Relaxed surfaces of Ta2O5 (P2/m)

Miller indices refer to the conventional cell with roughly a = 20.8 Å, b = 3.8 Å, c = 9.4 Å, beta = 91.5°. A slab's termination, or an adsorbate's site, needn't be the most stable one. Unless it was free, the lattice is the bulk crystal's, which may come from another functional.

A (311) slab (160 O and 64 Ta atoms), relaxed in r2SCAN with the first 80 atoms held:
224
Lattice="10.172 0 0 3.4942 23.3644 0 0 0 27.4661" pbc="T T F"
O 4.387 8.319 11.538
O 9.231 17.302 11.526
Ta 4.443 4.112 11.664
O 7.798 23.342 11.739
Ta 7.905 18.92 11.776
O 3.386 14.34 11.939
O 9.229 0.676 12.036
O 7.894 14.972 12.009
O 11.599 16.095 11.971
Ta 7.532 11.057 12.098
Ta 7.716 2.373 12.242
O 6.221 3.501 12.155
O 3.493 5.87 12.16
O 1.583 7.56 12.18
O 9.027 9.928 12.185
O 6.019 12.754 12.304
O 10.849 21.822 12.332
O 7.144 20.7 12.369
O 5.185 22.454 12.402
O 10.945 13.453 12.601
Ta 10.837 17.874 12.565
Ta 10.805 9.318 12.676
O 10.861 5.11 12.803
O 9.511 19.492 12.814
Ta 0.835 0.742 12.885
O 3.629 11.71 12.986
Ta 3.607 16.094 12.969
O 4.425 19.915 13.038
Ta 3.487 7.656 13.103
O 7.138 17.863 13.194
O 8.849 3.421 13.315
O 8.414 12.647 13.345
O 5.408 15.251 13.347
O 12.678 17.753 13.344
Ta 7.18 22.405 13.29
O 3.832 3.509 13.394
O 2.534 9.321 13.549
Ta 6.911 14.152 13.453
O 7.071 1.29 13.702
O 11.029 10.985 13.662
O 2.787 0.789 13.804
O 6.745 10.484 13.764
O 1.111 2.453 13.918
Ta 10.4 20.987 14.013
O 9.985 8.265 14.072
O 4.632 17.385 14.122
O 11.903 19.888 14.119
O 8.897 22.491 14.121
O 4.968 8.353 14.151
Ta 10.13 12.734 14.177
O 10.173 17.276 14.272
Ta 10.33 4.118 14.363
O 2.714 15.224 14.428
O 0.016 0.064 14.48
Ta 3.532 19.045 14.497
Ta 2.809 11.032 14.581
O 2.956 6.664 14.663
O 7.799 15.646 14.652
Ta 3.012 2.456 14.79
Ta 6.474 17.264 14.901
O 6.366 21.686 14.865
O 1.954 12.684 15.064
O 6.462 13.317 15.135
O 10.167 14.439 15.097
Ta 6.1 9.401 15.224
O 11.292 22.385 15.162
O 4.79 1.846 15.281
O 2.062 4.215 15.286
O 10.323 5.904 15.306
O 7.595 8.273 15.311
Ta 6.285 0.717 15.368
O 4.588 11.098 15.43
O 5.712 19.044 15.495
O 9.417 20.166 15.457
O 3.753 20.798 15.528
O 9.513 11.797 15.727
Ta 9.405 16.219 15.691
Ta 9.373 7.662 15.802
O 9.429 3.455 15.929
O 8.08 17.837 15.94
O 5.466 3.652 6.374
O 12.94 23.317 6.369
O 5.351 22.174 7.252
O 4.788 14.466 7.427
O 7.915 20.897 7.618
O 7.903 12.75 7.75
Ta 3.498 22.869 7.852
O 2.426 12.099 8.027
Ta 5.363 3.909 8.056
Ta 3.47 15.917 8.083
O 10.623 19.349 8.063
O 12.764 17.582 8.162
O 13.101 20.85 8.223
O 4.707 5.751 8.311
O 5.7 11.434 8.267
O 3.413 3.225 8.405
O 7.481 4.401 8.443
Ta 6.089 13.402 8.352
Ta 6.741 22.225 8.413
O 1.044 1.011 8.518
O 5.077 16.812 8.496
O 3.333 9.603 8.7
O 10.315 10.692 8.683
O 0.521 3.447 8.785
Ta 9.41 20.616 8.808
O 5.838 2.155 8.934
O 3.442 0.675 9.043
O 5.584 8.199 9.047
Ta 9.226 12.152 8.991
O 7.284 14.812 9.162
Ta 12.245 19.488 9.159
O 12.288 23.289 9.186
Ta 9.098 4.227 9.348
Ta 2.096 10.974 9.327
O 8.879 22.496 9.256
Ta 2.089 2.373 9.447
Ta 5.108 9.996 9.355
O 10.542 13.281 9.52
O 2.693 15.15 9.476
O 2.583 6.766 9.81
Ta 4.447 6.844 9.847
O 11.044 21.075 9.804
O 5.209 13.41 9.949
O 5.891 21.485 9.86
O 3.981 19.217 9.957
O 10.076 15.424 10.102
Ta 5.22 17.784 10.107
O 8.574 19.642 10.085
Ta 5.14 0.908 10.151
O 9.975 5.692 10.227
O 7.16 17.373 10.274
Ta 8.314 15.781 10.431
O 3.948 11.021 10.499
O 8.619 3.04 10.637
O 8.28 12.105 10.568
O 2.358 12.656 10.619
O 2.408 4.175 10.737
O 5.452 5.42 10.667
O 4.087 2.436 10.8
O 6.416 10.258 10.85
Ta 11.79 22.702 10.886
O 6.92 0.819 11.017
O 11.422 10.011 11.048
Ta 11.53 14.307 10.987
O 11.627 18.76 10.954
O 13.361 21.526 11.039
O 6.052 19.216 11.07
O 1.464 1.592 11.244
Ta 1.483 5.801 11.208
O 4.342 16.756 11.295
Ta 4.876 20.81 11.422
Ta 4.19 12.651 11.485
Ta 2.263 14.329 16.044
Ta 13.121 22.487 15.981
O 2.181 10.182 16.222
O 2.797 18.383 16.171
Ta 2.161 5.973 16.258
O 2.395 1.763 16.418
O 6.897 10.955 16.449
O 3.949 13.613 16.427
O 11.258 15.923 16.396
O 5.684 16.379 16.512
Ta 5.781 20.832 16.479
O 7.4 1.516 16.616
Ta 5.521 12.437 16.58
O 1.237 7.6 16.729
O 9.729 9.338 16.666
O 8.365 6.354 16.799
O 5.198 8.734 16.829
O 4.781 22.483 16.847
O 9.031 23.033 16.898
O 9.868 0.753 16.967
Ta 8.997 19.357 17.035
O 3.841 6.082 17.239
O 10.151 17.766 17.192
Ta 8.676 10.866 17.315
O 8.737 15.496 17.381
Ta 12.091 17.355 17.359
O 7.235 19.714 17.364
O 3.158 15.922 17.509
O 12.102 21.729 17.517
Ta 9.369 4.93 17.619
O 11.419 13.654 17.606
O 1.062 5.009 17.656
O 6.267 14.063 17.662
O 6.769 21.857 17.946
Ta 1.556 9.401 18.019
O 4.445 19.989 17.99
Ta 1.548 0.8 18.139
Ta 8.709 1.778 18.111
Ta 4.718 7.548 18.118
O 8.431 12.642 18.21
O 5.023 11.85 18.28
Ta 5.066 15.651 18.307
O 10.027 20.327 18.304
O 8.233 3.575 18.419
O 10.374 11.099 18.423
O 7.979 9.619 18.532
Ta 8.084 22.987 18.475
O 3.123 8.327 18.681
Ta 7.901 14.523 18.658
O 3.501 1.082 18.783
O 10.484 2.171 18.766
O 2.601 10.763 18.948
O 6.336 7.373 19.023
O 12.234 18.326 18.97
O 10.404 8.549 19.061
Ta 10.57 12.913 19.053
Ta 11.222 21.737 19.114
O 8.116 0.341 19.199
O 9.11 6.023 19.156
O 4.209 14.288 19.243
O 4.546 17.556 19.305
Ta 8.453 7.865 19.41
O 6.688 15.789 19.403
Ta 3.668 19.221 19.383
O 4.713 23.039 19.439
Ta 3.641 12.27 19.614
O 9.408 22.389 19.716
O 9.396 14.241 19.848
O 12.523 20.673 20.039
O 11.959 12.965 20.214
O 8.35 8.122 21.092
O 4.371 11.821 21.097

A (30-1) slab (80 O and 32 Ta atoms), relaxed in r2SCAN with the first 46 atoms held:
112
Lattice="3.8161 0 0 0 34.3267 0 0 0 27.1982" pbc="T T F"
Ta 0 22.521 11.491
O 1.908 26.26 11.62
O 0 0.884 11.687
O 0 8.39 11.772
O 0 11.093 11.77
O 1.908 22.625 11.755
Ta 0 26.237 11.765
O 1.908 33.023 11.754
Ta 0 33.23 11.936
O 0 16.792 11.983
Ta 0 29.593 12.247
O 1.908 29.389 12.294
O 0 24.477 12.507
Ta 0 2.782 12.613
O 1.908 2.522 12.747
Ta 0 6.424 12.662
O 1.908 6.423 12.847
O 0 31.488 12.925
O 0 18.933 13.121
Ta 0 9.747 13.172
O 1.908 10.003 13.325
O 0 27.434 13.289
O 0 4.617 13.451
O 0 22.177 13.747
O 1.908 16.791 13.873
O 0 33.687 13.909
Ta 0 17.047 14.027
O 0 7.861 14.077
O 0 29.632 14.273
O 1.908 20.371 14.351
Ta 0 20.37 14.536
O 1.908 24.272 14.451
Ta 0 24.012 14.585
O 0 2.317 14.691
O 1.908 31.732 14.905
Ta 0 31.527 14.951
O 0 10.002 15.215
Ta 0 27.891 15.262
Ta 0 0.557 15.433
O 1.908 4.169 15.443
O 0 15.701 15.428
O 0 18.404 15.426
O 1.908 28.098 15.444
O 0 25.91 15.512
O 1.908 0.534 15.578
Ta 0 4.273 15.707
O 0 26.431 7.446
O 1.908 24.359 7.937
Ta 0 24.778 8.34
O 0 29.819 8.306
O 0 2.857 8.423
O 0 6.548 8.402
O 1.908 31.881 8.495
O 1.908 27.88 8.662
Ta 0 27.962 8.789
O 1.908 4.656 9.026
Ta 0 31.652 8.99
Ta 0 4.782 9.191
O 0 9.841 9.232
O 1.908 1.182 9.495
O 1.908 11.793 9.573
O 0 17.433 9.576
Ta 0 1.461 9.683
Ta 0 8.038 9.703
O 0 23.372 9.834
O 0 25.965 9.791
O 0 33.535 9.807
O 1.908 7.884 9.919
Ta 0 11.76 10.038
O 1.908 15.542 10.14
O 0 13.671 10.268
Ta 0 15.731 10.38
O 0 31.002 10.692
O 0 3.282 10.78
O 0 5.924 10.833
O 0 28.231 10.754
O 1.908 18.76 10.951
O 0 20.68 10.993
Ta 0 18.765 11.111
Ta 0 8.029 16.088
O 0 6.114 16.205
O 1.908 8.034 16.248
O 0 20.87 16.365
O 0 23.512 16.418
O 0 32.89 16.445
O 0 30.118 16.506
Ta 0 11.063 16.818
O 0 13.123 16.93
O 1.908 11.252 17.058
Ta 0 15.034 17.16
O 1.908 18.91 17.279
O 0 0.829 17.407
O 0 3.422 17.365
O 0 27.586 17.392
Ta 0 18.756 17.495
Ta 0 25.333 17.515
O 0 9.361 17.622
O 1.908 15.001 17.626
O 1.908 25.612 17.704
O 0 16.953 17.966
Ta 0 22.012 18.007
O 1.908 22.138 18.172
Ta 0 29.469 18.208
Ta 0 33.159 18.409
O 1.908 33.241 18.537
O 1.908 29.24 18.703
O 0 20.246 18.796
O 0 23.937 18.775
Ta 0 2.016 18.858
O 0 31.301 18.893
O 1.908 2.435 19.261
O 0 0.363 19.753
